Relaxed structures from a DFT study of TaHCp2 adsorbed on Si-terminated TaSi2(10-12)

They can include metastable forms and reference structures, such as a clean host or a free molecule. Learned potentials proposed many of the starting structures, and made any amorphous part.

A slab (C10H11Si80Ta37), relaxed in rev-vdW-DF2 with the first 60 atoms held:
138
Lattice="14.3049 0 0 -1.4219 14.2341 0 0 0 25" pbc="T T F"
Si 10.787 1.638 6
Si 6.519 2.264 6.038
Si -0.297 5.197 6
Si 9.74 5.822 6.038
Si 2.923 8.755 6
Si 12.961 9.381 6.038
Si 6.144 12.314 6
Si 1.877 12.939 6.038
Si 13.721 0.529 6.488
Si 2.636 4.087 6.488
Si 5.857 7.646 6.488
Si 9.078 11.204 6.488
Ta 8.317 0.564 6.88
Si 4.068 1.101 6.86
Ta 11.538 4.123 6.88
Si 7.289 4.66 6.86
Ta 0.454 7.681 6.88
Si 10.509 8.218 6.86
Ta 3.675 11.24 6.88
Si -0.575 11.777 6.86
Ta 0.257 3.004 7.31
Ta 3.478 6.563 7.31
Ta 6.698 10.121 7.31
Ta 9.919 13.68 7.31
Ta 1.67 0.107 7.74
Ta 4.891 3.665 7.74
Ta 8.112 7.224 7.74
Ta 11.332 10.782 7.74
Si 9.069 3.049 7.759
Si 12.289 6.607 7.759
Si 1.205 10.166 7.759
Si 4.426 13.724 7.759
Si 12.182 1.921 8.132
Si 1.098 5.48 8.132
Si 4.319 9.038 8.132
Si 7.539 12.597 8.132
Si 6.761 2.045 8.581
Si 2.493 2.671 8.62
Si 9.981 5.604 8.581
Si 5.714 6.229 8.62
Si 13.202 9.162 8.581
Si 8.935 9.788 8.62
Si 2.118 12.721 8.581
Si 12.156 13.346 8.62
Si 9.695 0.936 9.069
Si 12.915 4.494 9.069
Si 1.831 8.053 9.069
Si 5.052 11.611 9.069
Si 0.042 1.508 9.442
Si 3.263 5.067 9.442
Si 6.483 8.625 9.442
Si 9.704 12.184 9.442
Ta 4.291 0.971 9.461
Ta 7.512 4.53 9.461
Ta 10.733 8.088 9.461
Ta -0.351 11.647 9.461
Ta 10.536 3.411 9.891
Ta -0.548 6.97 9.891
Ta 2.672 10.528 9.891
Ta 5.893 14.087 9.891
Ta 11.954 0.509 10.291
Si 5.036 3.436 10.312
Ta 0.867 4.067 10.292
Si 8.279 7.018 10.328
Ta 4.087 7.631 10.314
Si 11.488 10.566 10.3
Ta 7.313 11.179 10.293
Si 0.409 14.123 10.306
Si 8.188 2.317 10.693
Si 11.373 5.885 10.723
Si 0.322 9.439 10.675
Si 3.534 13.007 10.691
Si 12.779 3.078 11.165
Si 5.91 5.975 11.155
Si 1.705 6.634 11.174
Si 4.894 10.219 11.176
Si 12.375 13.143 11.236
Si 8.138 13.734 11.152
Si 2.699 2.461 11.261
Si 9.138 9.558 11.336
Si 5.642 1.37 11.706
Si 8.88 4.91 11.726
Si 1.021 12.048 11.698
Si 12.047 8.459 11.764
Ta 0.287 1.407 12.024
Ta 3.514 4.963 12.033
Ta 6.703 8.572 11.985
Ta 9.967 12.1 12.005
Si 10.436 1.898 12.158
Si 13.632 5.468 12.204
Si 2.546 9.044 12.201
Si 5.739 12.566 12.196
Ta 13.02 10.916 12.329
Ta 3.324 0.235 12.375
Ta 6.537 3.788 12.395
Ta 9.661 7.291 12.515
Ta 7.895 0.834 12.78
Ta 0.069 8.039 12.797
Ta 3.263 11.595 12.832
Si 12.225 0.263 12.947
Si 1.128 3.827 12.928
Ta 11.143 4.504 12.896
Si 7.556 10.921 12.946
Si 4.405 7.366 12.972
Si 4.154 2.669 13.244
Si 7.032 6.388 13.242
Si 10.736 9.935 13.248
Si -0.485 13.339 13.226
Si 12.804 2.661 13.567
Si 8.837 3.02 13.569
Si 1.65 6.188 13.578
Si 4.816 9.727 13.586
Si 1.004 10.42 13.595
Si 8.134 13.29 13.553
Si 4.224 13.98 13.613
Si 12.112 6.942 13.687
H 10.5 4.926 14.694
Ta 8.592 5.156 14.745
C 9.642 7.415 14.887
C 11.117 7.863 15.1
C 10.95 9.389 15.108
C 8.839 8.498 15.508
H 11.783 9.96 15.544
H 6.074 3.473 15.56
H 9.679 6.505 15.588
H 7.764 8.433 15.688
C 9.598 9.603 15.703
C 6.884 4.028 16.028
H 11.493 7.538 16.095
H 9.241 10.57 16.059
H 8.45 2.448 16.329
H 6.01 6.08 16.277
C 8.148 3.488 16.419
C 6.846 5.399 16.42
C 8.9 4.536 17.029
C 8.081 5.708 17.04
H 9.899 4.448 17.45
H 8.368 6.68 17.435

A slab (C10H11Si80Ta37), relaxed in rev-vdW-DF2 with the first 60 atoms held:
138
Lattice="14.3049 0 0 -1.4219 14.2341 0 0 0 25" pbc="T T F"
Si 10.787 1.638 6
Si 6.519 2.264 6.038
Si -0.297 5.197 6
Si 9.74 5.822 6.038
Si 2.923 8.755 6
Si 12.961 9.381 6.038
Si 6.144 12.314 6
Si 1.877 12.939 6.038
Si 13.721 0.529 6.488
Si 2.636 4.087 6.488
Si 5.857 7.646 6.488
Si 9.078 11.204 6.488
Ta 8.317 0.564 6.88
Si 4.068 1.101 6.86
Ta 11.538 4.123 6.88
Si 7.289 4.66 6.86
Ta 0.454 7.681 6.88
Si 10.509 8.218 6.86
Ta 3.675 11.24 6.88
Si -0.575 11.777 6.86
Ta 0.257 3.004 7.31
Ta 3.478 6.563 7.31
Ta 6.698 10.121 7.31
Ta 9.919 13.68 7.31
Ta 1.67 0.107 7.74
Ta 4.891 3.665 7.74
Ta 8.112 7.224 7.74
Ta 11.332 10.782 7.74
Si 9.069 3.049 7.759
Si 12.289 6.607 7.759
Si 1.205 10.166 7.759
Si 4.426 13.724 7.759
Si 12.182 1.921 8.132
Si 1.098 5.48 8.132
Si 4.319 9.038 8.132
Si 7.539 12.597 8.132
Si 6.761 2.045 8.581
Si 2.493 2.671 8.62
Si 9.981 5.604 8.581
Si 5.714 6.229 8.62
Si 13.202 9.162 8.581
Si 8.935 9.788 8.62
Si 2.118 12.721 8.581
Si 12.156 13.346 8.62
Si 9.695 0.936 9.069
Si 12.915 4.494 9.069
Si 1.831 8.053 9.069
Si 5.052 11.611 9.069
Si 0.042 1.508 9.442
Si 3.263 5.067 9.442
Si 6.483 8.625 9.442
Si 9.704 12.184 9.442
Ta 4.291 0.971 9.461
Ta 7.512 4.53 9.461
Ta 10.733 8.088 9.461
Ta -0.351 11.647 9.461
Ta 10.536 3.411 9.891
Ta -0.548 6.97 9.891
Ta 2.672 10.528 9.891
Ta 5.893 14.087 9.891
Ta 11.953 0.518 10.295
Si 5.042 3.455 10.31
Ta 0.866 4.075 10.298
Si 8.265 7.003 10.312
Ta 4.09 7.641 10.303
Si 11.483 10.559 10.302
Ta 7.3 11.186 10.293
Si 0.406 14.124 10.311
Si 8.182 2.328 10.689
Si 11.398 5.888 10.695
Si 0.317 9.447 10.691
Si 3.537 12.991 10.743
Si 8.136 13.742 11.137
Si 2.702 2.459 11.248
Si 12.779 3.084 11.171
Si 1.697 6.646 11.17
Si 12.364 13.137 11.247
Si 5.926 6.021 11.259
Si 9.144 9.575 11.255
Si 4.903 10.228 11.272
Si 5.652 1.377 11.683
Si 8.868 4.921 11.709
Si 12.082 8.481 11.711
Si 1.042 12.044 11.702
Ta 0.281 1.409 12.026
Ta 3.504 4.966 12.025
Ta 6.733 8.526 12.017
Ta 9.954 12.088 12.022
Si 10.409 1.931 12.203
Si 13.622 5.478 12.194
Si 2.556 9.031 12.197
Si 5.749 12.608 12.204
Ta 3.316 0.244 12.392
Ta 6.542 3.794 12.384
Ta 9.761 7.349 12.386
Ta 12.977 10.911 12.361
Ta 7.916 0.932 12.822
Ta 11.129 4.474 12.835
Ta 0.038 8.018 12.818
Si 12.219 0.289 12.931
Si 1.141 3.79 12.942
Si 4.346 7.383 12.917
Si 7.588 10.983 12.895
Ta 3.284 11.591 12.992
Si 4.144 2.67 13.234
Si 7.382 6.229 13.241
Si 10.588 9.784 13.241
Si -0.474 13.336 13.22
Si 0.947 10.423 13.527
Si 8.281 13.492 13.533
Si 12.762 2.661 13.578
Si 8.864 3.322 13.615
Si 1.599 6.132 13.556
Si 12.087 6.865 13.611
Si 4.213 14.069 13.598
Si 5.02 9.624 13.764
H 6.164 12.684 14.839
H 2.291 8.498 14.893
H 3.236 11.747 15.07
H 7.394 10.42 15.693
C 5.992 12.183 15.784
C 2.651 8.857 15.852
Ta 4.3 10.566 16.049
C 6.641 10.99 16.232
H 4.375 7.468 16.254
H 1.2 10.485 16.358
C 3.761 8.308 16.57
C 2.054 9.874 16.641
C 5.141 12.663 16.822
H 4.525 13.558 16.776
C 6.183 10.741 17.551
C 3.83 9 17.811
C 2.792 9.98 17.843
C 5.264 11.768 17.914
H 6.496 9.91 18.176
H 4.544 8.812 18.606
H 2.585 10.671 18.655
H 4.74 11.844 18.863

A slab (C10H11Si80Ta37), relaxed in rev-vdW-DF2 with the first 60 atoms held:
138
Lattice="14.3049 0 0 -1.4219 14.2341 0 0 0 25" pbc="T T F"
Si 10.787 1.638 6
Si 6.519 2.264 6.038
Si -0.297 5.197 6
Si 9.74 5.822 6.038
Si 2.923 8.755 6
Si 12.961 9.381 6.038
Si 6.144 12.314 6
Si 1.877 12.939 6.038
Si 13.721 0.529 6.488
Si 2.636 4.087 6.488
Si 5.857 7.646 6.488
Si 9.078 11.204 6.488
Ta 8.317 0.564 6.88
Si 4.068 1.101 6.86
Ta 11.538 4.123 6.88
Si 7.289 4.66 6.86
Ta 0.454 7.681 6.88
Si 10.509 8.218 6.86
Ta 3.675 11.24 6.88
Si -0.575 11.777 6.86
Ta 0.257 3.004 7.31
Ta 3.478 6.563 7.31
Ta 6.698 10.121 7.31
Ta 9.919 13.68 7.31
Ta 1.67 0.107 7.74
Ta 4.891 3.665 7.74
Ta 8.112 7.224 7.74
Ta 11.332 10.782 7.74
Si 9.069 3.049 7.759
Si 12.289 6.607 7.759
Si 1.205 10.166 7.759
Si 4.426 13.724 7.759
Si 12.182 1.921 8.132
Si 1.098 5.48 8.132
Si 4.319 9.038 8.132
Si 7.539 12.597 8.132
Si 6.761 2.045 8.581
Si 2.493 2.671 8.62
Si 9.981 5.604 8.581
Si 5.714 6.229 8.62
Si 13.202 9.162 8.581
Si 8.935 9.788 8.62
Si 2.118 12.721 8.581
Si 12.156 13.346 8.62
Si 9.695 0.936 9.069
Si 12.915 4.494 9.069
Si 1.831 8.053 9.069
Si 5.052 11.611 9.069
Si 0.042 1.508 9.442
Si 3.263 5.067 9.442
Si 6.483 8.625 9.442
Si 9.704 12.184 9.442
Ta 4.291 0.971 9.461
Ta 7.512 4.53 9.461
Ta 10.733 8.088 9.461
Ta -0.351 11.647 9.461
Ta 10.536 3.411 9.891
Ta -0.548 6.97 9.891
Ta 2.672 10.528 9.891
Ta 5.893 14.087 9.891
Ta 11.947 0.519 10.294
Si 5.038 3.433 10.297
Ta 0.864 4.069 10.291
Si 8.284 7.021 10.337
Ta 4.092 7.641 10.339
Si 11.499 10.572 10.314
Ta 7.318 11.209 10.287
Si 0.403 14.117 10.313
Si 8.185 2.317 10.685
Si 11.409 5.883 10.7
Si 0.318 9.433 10.691
Si 3.538 12.999 10.688
Si 12.771 3.086 11.173
Si 5.885 5.987 11.222
Si 1.688 6.64 11.151
Si 4.914 10.191 11.221
Si 12.363 13.14 11.246
Si 8.127 13.777 11.157
Si 2.686 2.44 11.258
Si 9.129 9.56 11.307
Si 5.636 1.342 11.717
Si 8.891 4.895 11.687
Si 1.026 12.036 11.714
Si 12.037 8.474 11.799
Ta 0.275 1.407 12.022
Ta 3.471 4.934 12.004
Ta 6.712 8.526 12.011
Ta 9.928 12.122 11.998
Si 10.391 1.938 12.217
Si 13.632 5.471 12.181
Si 2.527 9.048 12.217
Si 5.742 12.644 12.169
Ta 6.544 3.749 12.334
Ta 3.328 0.219 12.385
Ta 13.015 10.918 12.366
Ta 9.712 7.322 12.489
Ta 7.904 0.933 12.832
Ta 11.125 4.471 12.844
Ta 0.039 8.033 12.826
Ta 3.298 11.604 12.832
Si 12.204 0.281 12.932
Si 1.118 3.832 12.935
Si 7.506 11.062 12.912
Si 4.262 7.377 12.989
Si 4.157 2.668 13.23
Si 7.247 6.265 13.195
Si 10.673 9.979 13.233
Si -0.493 13.345 13.227
Si 1.715 6.218 13.54
Si 12.78 2.659 13.576
Si 8.838 3.347 13.619
Si 12.159 6.786 13.619
Si 1.018 10.44 13.617
Si 8.182 13.417 13.573
Si 4.235 13.98 13.64
Si 5.236 10.008 13.724
H 6.524 6.098 14.7
C 9.245 8.266 14.656
H 9.572 7.198 14.767
Ta 5.82 7.838 14.985
C 10.244 9.325 15.031
C 7.983 8.592 15.344
H 11.226 8.962 15.387
H 2.828 8.486 15.587
H 3.617 5.916 15.909
H 7.617 7.639 15.9
C 9.52 10.246 15.916
C 3.718 8.151 16.116
C 8.252 9.794 16.128
C 4.125 6.796 16.3
H 9.936 11.179 16.298
H 7.507 10.31 16.734
C 4.658 8.989 16.786
H 4.61 10.073 16.848
C 5.321 6.795 17.073
H 5.868 5.916 17.405
C 5.641 8.156 17.375
H 6.497 8.487 17.958

A slab (C10H11Si80Ta37), relaxed in rev-vdW-DF2 with the first 60 atoms held:
138
Lattice="14.3049 0 0 -1.4219 14.2341 0 0 0 25" pbc="T T F"
Si 10.787 1.638 6
Si 6.519 2.264 6.038
Si -0.297 5.197 6
Si 9.74 5.822 6.038
Si 2.923 8.755 6
Si 12.961 9.381 6.038
Si 6.144 12.314 6
Si 1.877 12.939 6.038
Si 13.721 0.529 6.488
Si 2.636 4.087 6.488
Si 5.857 7.646 6.488
Si 9.078 11.204 6.488
Ta 8.317 0.564 6.88
Si 4.068 1.101 6.86
Ta 11.538 4.123 6.88
Si 7.289 4.66 6.86
Ta 0.454 7.681 6.88
Si 10.509 8.218 6.86
Ta 3.675 11.24 6.88
Si -0.575 11.777 6.86
Ta 0.257 3.004 7.31
Ta 3.478 6.563 7.31
Ta 6.698 10.121 7.31
Ta 9.919 13.68 7.31
Ta 1.67 0.107 7.74
Ta 4.891 3.665 7.74
Ta 8.112 7.224 7.74
Ta 11.332 10.782 7.74
Si 9.069 3.049 7.759
Si 12.289 6.607 7.759
Si 1.205 10.166 7.759
Si 4.426 13.724 7.759
Si 12.182 1.921 8.132
Si 1.098 5.48 8.132
Si 4.319 9.038 8.132
Si 7.539 12.597 8.132
Si 6.761 2.045 8.581
Si 2.493 2.671 8.62
Si 9.981 5.604 8.581
Si 5.714 6.229 8.62
Si 13.202 9.162 8.581
Si 8.935 9.788 8.62
Si 2.118 12.721 8.581
Si 12.156 13.346 8.62
Si 9.695 0.936 9.069
Si 12.915 4.494 9.069
Si 1.831 8.053 9.069
Si 5.052 11.611 9.069
Si 0.042 1.508 9.442
Si 3.263 5.067 9.442
Si 6.483 8.625 9.442
Si 9.704 12.184 9.442
Ta 4.291 0.971 9.461
Ta 7.512 4.53 9.461
Ta 10.733 8.088 9.461
Ta -0.351 11.647 9.461
Ta 10.536 3.411 9.891
Ta -0.548 6.97 9.891
Ta 2.672 10.528 9.891
Ta 5.893 14.087 9.891
Ta 11.944 0.52 10.301
Si 5.041 3.455 10.311
Ta 0.865 4.082 10.304
Si 8.269 7 10.308
Ta 4.087 7.636 10.291
Si 11.487 10.554 10.311
Ta 7.305 11.196 10.303
Si 0.412 14.106 10.309
Si 8.182 2.33 10.693
Si 11.399 5.886 10.695
Si 0.326 9.44 10.703
Si 3.536 12.982 10.739
Si 2.704 2.46 11.237
Si 12.776 3.094 11.176
Si 1.698 6.655 11.19
Si 4.901 10.197 11.157
Si 12.339 13.112 11.192
Si 8.136 13.761 11.171
Si 5.918 6.018 11.261
Si 9.142 9.576 11.254
Si 5.659 1.38 11.681
Si 8.869 4.92 11.709
Si 12.089 8.474 11.704
Si 1.047 11.998 11.775
Ta 0.279 1.415 12.013
Ta 3.5 4.966 12.019
Ta 6.736 8.522 12.007
Ta 9.947 12.087 12.024
Si 10.407 1.929 12.208
Si 13.624 5.48 12.211
Si 2.492 9.093 12.245
Si 5.757 12.61 12.225
Ta 3.328 0.243 12.365
Ta 6.54 3.793 12.385
Ta 9.761 7.349 12.38
Ta 12.985 10.903 12.381
Ta 7.914 0.923 12.833
Ta 11.129 4.474 12.837
Ta 0.036 8.032 12.824
Si 12.228 0.26 12.94
Si 4.335 7.399 12.902
Si 7.581 10.962 12.933
Si 1.149 3.793 12.952
Ta 3.3 11.604 13.015
Si -0.59 13.365 13.141
Si 4.13 2.667 13.232
Si 7.384 6.225 13.233
Si 10.608 9.786 13.23
Si 5.052 9.815 13.517
Si 12.736 2.63 13.576
Si 8.866 3.321 13.617
Si 1.585 6.132 13.58
Si 12.082 6.87 13.614
Si 8.138 13.348 13.577
Si 4.225 14.085 13.598
Si 0.85 10.412 13.859
H 2.943 8.426 14.9
H 1.321 13.966 14.888
H 3.509 11.767 15.041
C 1.315 13.414 15.822
C 2.814 8.908 15.865
H -0.737 12.488 15.853
Ta 2.083 11.168 16.065
H 4.839 9.771 16.288
C 0.222 12.651 16.338
H 0.681 8.394 16.35
C 1.603 8.898 16.629
C 3.818 9.581 16.611
H 3.314 13.956 16.676
C 2.36 13.447 16.789
C 0.6 12.225 17.639
C 1.881 9.574 17.848
C 3.242 10.006 17.831
C 1.909 12.719 17.917
H -0.018 11.637 18.31
H 3.757 10.545 18.62
H 1.181 9.724 18.665
H 2.469 12.556 18.833
